Relaxed surfaces of PtPb (P63/mmc)

Miller indices refer to the conventional cell with roughly a = 4.3 Å, c = 5.5 Å. A slab's termination, or an adsorbate's site, needn't be the most stable one. Unless it was free, the lattice is the bulk crystal's, which may come from another functional.

A (10-10) slab with S added as an adsorbate (Pb12Pt12S), relaxed in r2SCAN with the first 14 atoms held:
25
Lattice="4.3225 5.517 0 -4.3225 5.517 0 0 0 24.4024" pbc="T T F"
Pb 0 4.138 6.057
Pb 0 9.655 6.057
Pt -2.161 5.526 7.309
Pt 2.161 5.526 7.309
Pt -2.161 8.266 7.309
Pt 2.161 8.266 7.309
Pb 0 1.379 8.454
Pb 0 6.896 8.454
Pb -2.161 4.138 9.717
Pb 2.161 4.138 9.717
Pt 0 0 10.951
Pt 0 2.759 10.951
Pt 0 5.517 10.951
Pt 0 8.276 10.951
Pb -2.162 6.906 12.229
Pb 2.16 6.886 12.229
Pb -0.039 4.138 13.444
Pb 0.056 9.655 13.445
Pt 2.172 5.548 14.619
Pt -2.151 8.245 14.619
Pt -2.152 2.778 14.694
Pt -2.152 5.497 14.694
Pb 0.01 1.385 16.046
Pb 0.01 6.891 16.046
S 2.179 4.138 16.478

A (10-10) slab with S added as an adsorbate (Pb12Pt12S), relaxed in r2SCAN with the first 14 atoms held:
25
Lattice="4.3225 5.517 0 -4.3225 5.517 0 0 0 24.4024" pbc="T T F"
Pb 0 4.138 6.057
Pb 0 9.655 6.057
Pt -2.161 5.526 7.309
Pt 2.161 5.526 7.309
Pt -2.161 8.266 7.309
Pt 2.161 8.266 7.309
Pb 0 1.379 8.454
Pb 0 6.896 8.454
Pb -2.161 4.138 9.717
Pb 2.161 4.138 9.717
Pt 0 0 10.951
Pt 0 2.759 10.951
Pt 0 5.517 10.951
Pt 0 8.276 10.951
Pb -2.183 6.924 12.245
Pb 2.183 6.924 12.245
Pb 0 4.233 13.399
Pb 0 9.46 13.518
Pt -2.143 5.511 14.657
Pt 2.143 5.511 14.657
Pt -1.979 2.74 14.784
Pt 1.979 2.74 14.784
Pb 0 6.915 15.86
S 0 2.84 16.148
Pb 0 0.235 16.382
